Relaxed structures: WTeS on HfS2

In the stack, the two sheets are strained by up to about 3% to share a cell.

The stack (Hf13S42Te16W16), relaxed in r2SCAN+rVV10:
87
Lattice="13.2425 0 0 -6.6213 11.4684 0 0 0 23.5852" pbc="T T F"
S 7.642 0.293 7.018
S 4.074 1.179 7.018
S 0.508 2.058 7.017
S 10.186 2.939 7.018
S 6.621 3.823 7.018
S 3.054 4.704 7.018
S -0.51 5.586 7.018
S 9.168 6.47 7.018
S 5.604 7.351 7.018
S 2.037 8.233 7.018
S -1.528 9.116 7.019
S -5.093 10 7.017
S 4.585 10.879 7.017
Hf 0 0 8.44
Hf 9.677 0.882 8.44
Hf 6.111 1.765 8.44
Hf 2.546 2.647 8.441
Hf -1.019 3.528 8.44
Hf 8.658 4.411 8.441
Hf 5.093 5.293 8.441
Hf 1.529 6.175 8.439
Hf -2.037 7.056 8.439
Hf 7.64 7.939 8.441
Hf 4.076 8.822 8.439
Hf 0.509 9.704 8.438
Hf -3.057 10.586 8.439
S -0.003 7.644 9.847
S -1.016 11.178 9.849
S 2.038 0.59 9.858
S 11.716 1.47 9.859
S 8.154 2.354 9.857
S 4.586 3.234 9.858
S 1.015 4.116 9.858
S -2.55 5 9.856
S 7.129 5.882 9.859
S 3.565 6.759 9.854
S -3.566 8.533 9.853
S 6.112 9.409 9.858
S 2.55 10.288 9.851
S 0.311 2.081 13.193
S 3.619 2.08 13.196
S 6.927 2.08 13.198
S 10.239 2.083 13.195
S -1.342 4.95 13.198
S 8.588 4.948 13.195
S 1.969 4.952 13.198
S 5.275 4.951 13.194
S -2.998 7.811 13.202
S 0.312 7.817 13.209
S 3.621 7.819 13.2
S 6.931 7.815 13.195
S -4.657 10.68 13.197
S -1.347 10.68 13.207
S 1.961 10.687 13.205
S 5.274 10.685 13.196
W 0.31 0.17 14.686
W 3.619 0.169 14.689
W 6.93 0.171 14.691
W 10.242 0.171 14.688
W -1.345 3.036 14.686
W 1.965 3.037 14.686
W 5.274 3.038 14.687
W 8.585 3.037 14.687
W -2.999 5.902 14.689
W 0.312 5.903 14.69
W 3.622 5.905 14.688
W 6.932 5.904 14.687
W -4.656 8.77 14.688
W -1.345 8.77 14.692
W 1.966 8.773 14.691
W 5.277 8.773 14.688
Te 0.31 2.081 16.6
Te 3.62 2.081 16.601
Te 6.931 2.082 16.602
Te 10.242 2.081 16.601
Te -1.345 4.948 16.602
Te 1.966 4.948 16.601
Te 5.276 4.948 16.601
Te 8.587 4.948 16.601
Te -3.001 7.815 16.602
Te 0.31 7.815 16.603
Te 3.621 7.816 16.602
Te 6.931 7.815 16.601
Te -4.656 10.682 16.601
Te -1.346 10.683 16.603
Te 1.966 10.683 16.603
Te 5.276 10.683 16.601
